Relaxed surfaces of Gd2CdSe4 (Fd-3m)

Miller indices refer to the conventional cell with roughly a = 11.8 Å. A slab's termination, or an adsorbate's site, needn't be the most stable one. Unless it was free, the lattice is the bulk crystal's, which may come from another functional.

A (100) slab (8 Cd, 16 Gd and 32 Se atoms), relaxed in r2SCAN with the first 26 atoms held:
56
Lattice="8.3595 0 0 0.003 16.719 0 0 0 27.2011" pbc="T T F"
Se 4.181 0.098 12.054
Gd 2.09 2.09 12.123
Gd 6.27 2.09 12.123
Se 4.18 4.082 12.054
Se 4.182 8.457 12.054
Gd 2.092 10.449 12.123
Gd 6.272 10.449 12.123
Se 4.181 12.442 12.054
Se 0.001 0.098 12.191
Se 0 4.082 12.191
Se 0.002 8.457 12.191
Se 0.001 12.442 12.191
Cd 4.181 6.27 13.601
Cd 4.182 14.629 13.601
Se 1.993 2.089 15.01
Se 6.368 2.091 15.01
Se 1.994 10.449 15.01
Se 6.369 10.45 15.01
Gd 0 0 15.078
Gd 0.001 4.18 15.078
Se 1.993 6.269 15.147
Se 6.368 6.27 15.147
Gd 0.001 8.36 15.078
Gd 0.002 12.539 15.078
Se 1.995 14.628 15.147
Se 6.37 14.63 15.147
Se 2.185 6.212 8.905
Se 6.178 6.212 8.905
Se 2.188 14.685 8.919
Se 6.176 14.684 8.919
Se 2.453 10.441 9.136
Se 5.909 10.44 9.136
Cd 0.001 10.362 9.249
Gd 4.179 0.076 9.286
Se 2.234 2.091 9.277
Se 6.126 2.088 9.277
Gd 4.182 4.101 9.284
Gd 4.181 8.016 9.326
Gd 4.182 12.878 9.323
Cd 0.001 6.017 10.371
Cd 0.002 14.848 10.393
Cd 4.181 2.09 16.66
Cd 4.182 10.45 16.807
Se 0.002 4.431 17.929
Gd 2.237 6.122 17.894
Gd 6.127 6.122 17.894
Gd 2.238 14.777 17.894
Gd 6.128 14.776 17.894
Se 8.362 16.468 17.93
Se 0.002 8.021 18.069
Cd 0.005 10.45 18.121
Se 0.004 12.879 18.07
Se 4.182 8.199 18.193
Se 4.182 12.7 18.193
Se 4.182 4.197 18.305
Se 4.183 16.702 18.305

A (111) slab (8 Cd, 16 Gd and 32 Se atoms), relaxed in r2SCAN:
56
Lattice="8.3595 0 0 -0.0015 14.4783 0 0 0 29.0306" pbc="T T F"
Gd 2.08 13.388 8.124
Se 6.268 8.237 9.17
Se 4.399 4.855 9.261
Se 8.135 4.857 9.258
Se 0.077 12.201 9.408
Se 4.091 12.205 9.402
Se 2.088 1.158 9.494
Se 2.088 8.521 9.507
Se 6.27 1.123 9.651
Cd 6.26 10.656 9.746
Cd 2.087 4.057 9.777
Gd 4.189 7.201 10.863
Gd 8.346 7.201 10.863
Gd 6.269 3.631 11.003
Gd 2.086 10.76 11.147
Gd 4.239 0.096 11.265
Gd 8.299 0.094 11.268
Se 2.088 6.075 12.63
Se 6.268 6.07 12.572
Se 0.04 9.567 12.697
Se 4.137 9.569 12.693
Se 2.088 13.239 12.679
Se 4.272 2.426 12.859
Se 8.267 2.427 12.857
Se 6.266 13.381 12.889
Cd 6.268 10.817 13.736
Cd 2.09 3.682 13.848
Gd 2.09 8.323 14.395
Gd 6.27 1.328 14.635
Cd 6.27 5.97 15.182
Cd 2.09 13.313 15.295
Se 2.092 10.749 16.141
Se 0.093 7.224 16.173
Se 4.088 7.225 16.172
Se 4.222 0.083 16.337
Se 8.32 0.085 16.333
Se 6.272 3.577 16.401
Se 6.27 10.891 16.352
Se 2.092 3.582 16.458
Gd 0.061 9.558 17.763
Gd 4.121 9.555 17.766
Gd 6.272 13.37 17.884
Gd 2.091 6.021 18.028
Gd 0.013 2.45 18.167
Gd 4.17 2.451 18.168
Cd 6.273 5.595 19.254
Cd 2.098 13.473 19.284
Se 2.089 8.529 19.38
Se 6.271 1.131 19.523
Se 6.272 8.494 19.537
Se 4.267 11.924 19.628
Se 8.281 11.929 19.622
Se 0.224 4.795 19.772
Se 3.96 4.797 19.77
Se 2.092 1.414 19.861
Gd 6.278 10.742 20.907

A (100) slab (4 Cd, 8 Gd and 16 Se atoms), relaxed in r2SCAN with the first 14 atoms held:
28
Lattice="8.3595 0 0 -0.0015 8.3595 0 0 0 25.7919" pbc="T T F"
Se 2.089 2.188 10.645
Se 2.09 6.172 10.645
Gd -0.001 4.18 10.714
Gd 4.179 4.18 10.714
Se 6.268 2.188 10.782
Se 6.269 6.172 10.782
Cd 2.09 0 12.191
Se 4.277 4.179 13.601
Se 8.261 4.181 13.601
Se 4.277 -0.001 13.738
Se 8.262 0.001 13.738
Gd 6.269 2.09 13.669
Gd 6.269 6.27 13.669
Cd 2.089 4.18 15.147
Se 0.171 0.008 7.587
Se 4.009 0.007 7.585
Gd 2.09 2.08 7.862
Se 0.159 4.183 7.949
Se 4.019 4.185 7.95
Gd 2.088 6.291 7.862
Cd 6.269 0.003 8.854
Cd 6.243 4.179 16.315
Gd 0.216 0 16.443
Gd 3.971 0.001 16.443
Se 6.271 1.75 16.761
Se 2.093 2.031 16.808
Se 2.092 6.329 16.809
Se 6.269 6.608 16.758

A (311) slab (6 Cd, 12 Gd and 24 Se atoms), relaxed in r2SCAN with the first 18 atoms held:
42
Lattice="8.3595 0 0 4.1775 13.8625 0 0 0 26.0721" pbc="T T F"
Se 2.089 4.528 11.296
Se 4.081 11.372 11.254
Se 8.456 11.37 11.254
Se 6.268 4.47 11.419
Cd 2.09 1.89 11.761
Gd 4.179 6.301 12.207
Gd 8.359 6.301 12.207
Gd 10.448 13.232 12.207
Cd 6.268 10.712 12.652
Se 10.449 8.132 12.994
Se 6.269 8.074 13.118
Se 4.277 1.23 13.16
Se 8.262 1.232 13.16
Gd 6.269 3.15 13.989
Se 4.277 5.069 14.818
Se 8.261 5.071 14.819
Se 10.447 12.09 14.86
Se 6.267 12.031 14.984
Se 3.971 3.934 7.412
Se 6.248 11.043 7.522
Se 10.456 10.956 7.957
Gd 2.417 5.621 8.757
Cd 6.44 8.866 8.822
Gd 4.237 12.637 8.793
Gd 8.298 12.611 8.769
Se 2.107 0.647 9.393
Cd 5.254 3.04 9.403
Se 8.54 7.402 9.427
Se 6.236 0.59 9.502
Se 4.186 7.591 9.574
Gd 10.44 9.479 10.359
Cd 2.1 3.777 15.51
Cd 10.256 9.444 15.461
Gd 4.169 0.121 15.706
Gd 6.266 7.034 15.732
Gd 8.34 0.012 16.027
Se 6.201 1.832 16.477
Se 4.085 8.49 16.681
Se 2.135 1.692 16.892
Se 8.087 8.805 16.876
Gd 5.829 10.516 17.272
Se 4.55 12.557 18.387

A (310) slab (12 Cd, 24 Gd and 48 Se atoms), relaxed in r2SCAN with the first 28 atoms held:
84
Lattice="11.8211 0 0 0 18.6938 0 0 0 25.7901" pbc="T T F"
Se 2.887 3.826 11.428
Se 3.024 13.173 11.428
Gd 0 3.739 11.471
Se 8.934 3.651 11.514
Se 8.797 12.998 11.514
Gd 5.911 13.085 11.471
Se 0.068 6.498 12.319
Se 5.842 15.845 12.319
Cd 4.433 1.869 12.406
Gd 2.955 6.543 12.406
Cd 1.478 11.216 12.406
Gd 2.955 15.89 12.406
Se 5.842 6.587 12.493
Se 0.068 15.934 12.493
Gd 0 0 13.34
Se 8.934 0.088 13.297
Gd 5.911 9.347 13.34
Se 8.797 9.435 13.297
Se 3.024 9.259 13.383
Se 2.887 18.606 13.383
Se 11.753 2.76 14.188
Se 5.979 12.107 14.188
Gd 8.866 2.804 14.275
Cd 10.343 7.478 14.275
Gd 8.866 12.151 14.275
Cd 7.388 16.825 14.275
Se 5.979 2.849 14.362
Se 11.753 12.195 14.362
Se 3.204 2.117 7.471
Se 2.707 11.463 7.471
Se 8.485 1.63 7.698
Se 9.247 10.977 7.698
Gd 5.975 2.35 8.164
Gd 11.757 11.697 8.164
Se 5.717 5.023 8.588
Se 0.194 14.37 8.588
Se 0.128 4.742 8.825
Gd 2.927 4.67 8.758
Gd 2.984 14.017 8.758
Se 5.782 14.089 8.825
Cd 2.172 0.524 9.185
Cd 3.739 9.87 9.185
Se 8.904 7.57 9.478
Se 8.828 16.917 9.477
Se 2.749 7.468 9.625
Se 3.162 16.814 9.625
Gd 11.631 7.365 9.71
Gd 6.101 16.712 9.71
Gd 8.932 0.91 10.278
Gd 8.799 10.256 10.277
Se 5.975 0.849 10.529
Cd 7.468 5.66 10.471
Se 11.756 10.196 10.53
Cd 10.263 15.007 10.472
Se 0.034 0.972 10.646
Se 5.876 10.319 10.646
Se 3.049 5.731 15.227
Se 2.862 15.078 15.227
Se 8.852 5.511 15.304
Gd 5.94 5.638 15.3
Se 8.88 14.858 15.304
Gd 11.792 14.985 15.3
Gd 2.756 8.51 16.028
Gd 3.154 17.857 16.028
Cd 1.689 3.727 16.219
Se 5.694 8.422 16.169
Cd 4.222 13.075 16.22
Se 0.217 17.769 16.169
Se 11.808 8.402 16.361
Se 5.924 17.749 16.361
Gd 5.858 1.855 16.927
Gd 0.053 11.202 16.927
Cd 11.42 1.468 17.021
Se 8.726 1.742 16.989
Cd 6.311 10.815 17.021
Se 9.005 11.089 16.989
Se 3.096 1.677 17.254
Se 2.814 11.024 17.254
Gd 9.062 4.359 17.778
Gd 8.669 13.706 17.778
Se 6.289 4.506 17.959
Se 11.442 13.853 17.959
Se 11.807 3.728 18.276
Se 5.925 13.075 18.276
